Relaxed crystal structures

GdPdSn (Pnma), relaxed in PBE:
{"group": "Pnma", "cell": {"a": 7.323, "b": 4.679, "c": 8.01}, "sites": [["Gd", "4c", 0.0106, 0.25, 0.7043], ["Pd", "4c", 0.294, 0.25, 0.4152], ["Sn", "4c", 0.1907, 0.25, 0.0867]]}

GdPdSn (P-62m), relaxed in PBE:
{"group": "P-62m", "cell": {"a": 7.582, "c": 4.072}, "sites": [["Gd", "3g", 0.5907, 0, 0.5], ["Sn", "3f", 0.2559, 0, 0], ["Pd", "2c", "1/3", "2/3", 0], ["Pd", "1b", 0, 0, 0.5]]}

GdPdZn (P-62m), relaxed in PBE:
{"group": "P-62m", "cell": {"a": 7.374, "c": 3.892}, "sites": [["Gd", "3g", 0.5946, 0, 0.5], ["Zn", "3f", 0.2499, 0, 0], ["Pd", "2c", "1/3", "2/3", 0], ["Pd", "1b", 0, 0, 0.5]]}

GdPd2Ge2 (I4/mmm), relaxed in PBE:
{"group": "I4/mmm", "cell": {"a": 4.292, "c": 10.233}, "sites": [["Gd", "2a", 0, 0, 0], ["Pd", "4d", 0, 0.5, 0.25], ["Ge", "4e", 0, 0, 0.3795]]}

GdPdPb (P-62m), relaxed in PBE:
{"group": "P-62m", "cell": {"a": 7.831, "c": 4.011}, "sites": [["Gd", "3g", 0.5956, 0, 0.5], ["Pb", "3f", 0.2627, 0, 0], ["Pd", "2c", "1/3", "2/3", 0], ["Pd", "1b", 0, 0, 0.5]]}

GdPdGa (Pnma), relaxed in PBE:
{"group": "Pnma", "cell": {"a": 7.031, "b": 4.497, "c": 7.718}, "sites": [["Gd", "4c", 0.0191, 0.25, 0.6975], ["Pd", "4c", 0.2827, 0.25, 0.4024], ["Ga", "4c", 0.173, 0.25, 0.0758]]}

GdPdGa2 (Cmcm), relaxed in PBE:
{"group": "Cmcm", "cell": {"a": 4.484, "b": 10.217, "c": 6.669}, "sites": [["Gd", "4c", 0, 0.4102, 0.25], ["Pd", "4c", 0, 0.6992, 0.25], ["Ga", "8f", 0, 0.1278, 0.0544]]}
